Relaxed structures: Pt3In2 with Au on 4 of 12 Pt sites and Zn on 3 of 8 In sites

The cell and atoms relaxed within their starting symmetry. The learned potential PET-MAD chose the sites of any additives.

The crystal (Au4In5Pt8Zn3), relaxed in r2SCAN:
{"group": "Pm", "cell": {"a": 5.534, "b": 13.793, "c": 5.608, "beta": 119.47}, "sites": [["Au", "2c", 0.1623, 0.3512, 0.8415], ["Au", "2c", 0.3329, 0.1355, 0.1587], ["In", "1b", 0.3692, 0.5, 0.6436], ["In", "2c", 0.334, 0.1653, 0.6594], ["In", "2c", 0.6627, 0.3233, 0.3393], ["Pt", "2c", 0.1589, 0.3437, 0.3315], ["Pt", "2c", 0.6705, 0.3397, 0.8424], ["Pt", "2c", 0.8359, 0.1498, 0.664], ["Pt", "2c", 0.8365, 0.1546, 0.1612], ["Zn", "1a", 0.7549, 0, 0.3667], ["Zn", "1a", 0.9201, 0, 0.9609], ["Zn", "1b", 0.9683, 0.5, 0.033]]}
